Relaxed structures: I41/amd CaCrO4(100) on I41/amd LuVO4(100)

1 cell of CaCrO4(100) on 1 of LuVO4(100), with [001] along [001]; the film is strained by −1.0% and −3.8% in the plane and +1.2% along its normal. The learned potential PET-MAD placed the film on the substrate, for up to three pairs of terminations. DFT then relaxed up to 6 Å on each side of the interface, with the rest of the substrate held and the rest of the film rigid, and the same atoms of each slab alone.

The interface (10 Ca, 10 Cr, 12 Lu, 88 O and 12 V atoms), relaxed in r2SCAN+rVV10:
132
Lattice="6.1948 0 0 0 6.9453 0 0 0 51.2" pbc="T T F"
O 5.841 0.002 6.558
O 5.006 3.467 6.558
O 3.526 1.289 7.69
O 1.124 2.176 7.687
V 6.175 3.471 7.733
O 1.127 4.762 7.685
O 3.53 5.65 7.686
V 4.675 6.943 7.735
Lu 3.127 3.471 7.893
Lu 1.526 6.943 7.893
O 5.135 3.471 9.119
O 5.713 6.94 9.121
O 2.656 3.472 10.014
O 1.995 6.941 10.016
V 3.088 -0.001 11.327
Lu 6.176 0.002 11.296
O 4.177 1.303 11.325
O 0.476 2.168 11.324
V 1.562 3.473 11.325
Lu 4.672 3.473 11.294
O 0.471 4.775 11.326
O 4.173 5.638 11.33
O 2.002 0 12.634
O 2.644 3.473 12.634
O 5.741 0 13.487
O 5.1 3.473 13.487
Lu 1.549 0 14.797
V 4.646 0 14.797
O 3.551 1.31 14.797
O 1.095 2.163 14.797
V 0 3.473 14.797
Lu 3.097 3.473 14.797
O 1.095 4.782 14.797
O 3.551 5.636 14.797
O 5.741 0 16.106
O 5.1 3.473 16.106
O 2.002 0 16.96
O 2.644 3.473 16.96
Lu 0 0 18.269
V 3.097 0 18.269
O 4.192 1.31 18.269
O 0.454 2.163 18.269
V 1.549 3.473 18.269
Lu 4.646 3.473 18.269
O 0.454 4.782 18.269
O 4.192 5.636 18.269
O 2.002 0 19.579
O 2.644 3.473 19.579
O 5.741 0 20.432
O 5.1 3.473 20.432
Lu 1.548 0 21.744
V 4.646 0 21.738
O 3.552 1.304 21.736
O 1.094 2.168 21.736
V 0 3.472 21.738
Lu 3.097 3.472 21.744
O 1.094 4.777 21.736
O 3.552 5.641 21.736
O 5.743 -0.001 23.044
O 5.098 3.472 23.044
O 2.642 3.472 23.897
O 2.003 6.944 23.897
O 4.197 1.304 25.227
O 0.448 2.167 25.227
V 1.556 3.472 25.215
Lu 4.648 3.472 25.202
O 0.448 4.777 25.228
O 4.197 5.639 25.227
V 3.089 6.944 25.215
Lu 6.192 6.945 25.202
O 1.974 0 26.484
O 2.671 3.471 26.484
O 5.641 -0.001 27.421
O 5.198 3.471 27.421
Ca 3.054 3.471 28.749
Ca 1.59 6.944 28.749
O 3.67 1.28 28.765
O 0.973 2.19 28.765
Cr 6.162 3.471 28.752
O 0.973 4.752 28.767
O 3.671 5.663 28.766
Cr 4.676 6.944 28.752
O 5.175 3.471 30.05
O 5.664 6.944 30.05
O 2.091 0.001 31.072
O 2.552 3.469 31.072
O 4.075 1.28 32.391
O 0.569 2.189 32.392
Cr 1.582 3.472 32.385
Ca 4.686 3.471 32.378
O 0.567 4.753 32.381
O 4.077 5.662 32.381
Cr 3.061 6.943 32.385
Ca 6.152 6.944 32.378
O 2.574 3.478 33.683
O 2.069 6.937 33.683
O 5.166 3.475 34.693
O 5.672 6.944 34.693
Cr 4.683 0.001 36.014
O 3.619 1.239 36.011
O 1.022 2.232 36.008
Ca 3.072 3.472 36.014
Cr 6.155 3.471 36.014
O 1.018 4.713 36.02
O 3.626 5.704 36.016
Ca 1.571 6.944 36.014
O 5.672 0.006 37.334
O 5.166 3.464 37.335
O 2.069 0.003 38.345
O 2.574 3.471 38.344
O 4.065 1.283 39.642
O 0.583 2.188 39.645
Cr 1.589 3.474 39.642
O 0.575 4.753 39.631
O 4.069 5.661 39.623
Cr 3.058 6.943 39.639
Ca 6.141 -0.001 39.668
Ca 4.699 3.472 39.671
O 2.568 3.481 40.952
O 2.083 6.933 40.952
O 5.245 3.471 41.988
O 5.596 6.929 41.987
Ca 3.096 3.463 43.199
Ca 1.548 6.936 43.199
Cr 6.18 3.463 43.344
Cr 4.661 6.936 43.342
O 3.623 1.268 43.391
O 1.024 2.184 43.388
O 1.021 4.744 43.411
O 3.628 5.655 43.408
O 5.155 3.456 44.576
O 5.686 6.943 44.574

The strained slab of I41/amd CaCrO4(100) alone (10 Ca, 10 Cr and 40 O atoms), relaxed in r2SCAN+rVV10:
60
Lattice="6.1948 0 0 0 6.9453 0 0 0 30.24" pbc="T T F"
O 5.158 3.445 6.558
O 5.679 6.94 6.559
O 1.023 4.736 7.731
O 3.619 5.65 7.733
O 3.617 1.264 7.757
O 1.024 2.177 7.76
Cr 6.178 3.457 7.793
Cr 4.657 6.93 7.793
Ca 3.098 3.458 7.926
Ca 1.543 6.928 7.927
O 5.238 3.469 9.146
O 5.597 6.92 9.146
O 2.563 3.471 10.182
O 2.078 6.932 10.182
O 4.064 1.277 11.5
O 0.576 2.183 11.5
Cr 1.584 3.469 11.493
Ca 4.697 3.466 11.458
O 0.57 4.749 11.499
O 4.069 5.656 11.504
Cr 3.056 6.936 11.494
Ca 6.137 6.939 11.458
O 2.572 3.474 12.789
O 2.067 6.933 12.79
O 5.164 3.471 13.8
O 5.669 6.94 13.799
O 3.617 1.235 15.118
O 1.02 2.228 15.115
Ca 3.069 3.469 15.121
Cr 6.153 3.467 15.12
O 1.016 4.709 15.127
O 3.623 5.7 15.123
Ca 1.568 6.94 15.12
Cr 4.681 6.942 15.12
O 5.669 0.002 16.441
O 5.164 3.46 16.441
O 2.572 3.467 17.451
O 2.067 6.944 17.451
O 4.062 1.279 18.749
Cr 1.586 3.47 18.748
O 0.573 4.75 18.738
O 4.067 5.658 18.729
Cr 3.056 6.939 18.746
O 0.581 2.185 18.751
Ca 4.697 3.468 18.778
Ca 6.139 6.941 18.775
O 2.566 3.478 20.058
O 2.08 6.929 20.058
O 5.242 3.468 21.095
O 5.594 6.925 21.093
Ca 3.094 3.459 22.306
Ca 1.546 6.932 22.305
Cr 4.659 6.932 22.449
O 3.621 1.264 22.497
O 1.021 2.18 22.494
Cr 6.178 3.46 22.451
O 1.018 4.74 22.518
O 3.626 5.651 22.515
O 5.153 3.453 23.683
O 5.684 6.939 23.681
